Relaxed surfaces of CsCe6O12 (P-3m1)

Miller indices refer to the conventional cell with roughly a = 3.9 Å, c = 21.7 Å. A slab's termination, or an adsorbate's site, needn't be the most stable one. Unless it was free, the lattice is the bulk crystal's, which may come from another functional.

A (0001) slab (12 Ce, 2 Cs and 24 O atoms, net moment 1.4 μB), relaxed in r2SCAN:
38
Lattice="3.8144 0 0 0 6.6068 0 0 0 38.9341" pbc="T T F"
Cs 0 0.101 8.424
O 1.907 5.658 10.39
O 0 2.097 10.549
Ce 0 4.394 11.532
Ce 1.907 1.114 11.599
O 1.907 3.346 12.25
O 0 6.57 12.326
O 1.907 1.124 13.879
O 0 4.381 13.885
Ce 1.907 3.311 14.719
Ce 0 6.6 14.716
O 0 2.194 15.503
O 1.907 5.514 15.485
O 1.907 3.312 17.074
O 0 6.599 17.081
Ce 0 2.202 17.88
Ce 1.907 5.506 17.887
O 1.907 1.105 18.672
O 0 4.4 18.68
O 0 2.198 20.262
O 1.907 5.51 20.254
Ce 0 4.404 21.047
Ce 1.907 1.102 21.054
O 1.907 3.312 21.853
O 0 6.598 21.86
O 1.907 1.11 23.431
O 0 4.396 23.449
Ce 1.907 3.31 24.218
Ce 0 6.599 24.215
O 1.907 5.529 25.049
O 0 2.179 25.055
O 1.907 3.34 26.608
O 0 6.564 26.684
Ce 0 2.19 27.335
Ce 1.907 5.516 27.402
O 1.907 1.207 28.385
O 0 4.253 28.544
Cs 1.907 3.202 30.51
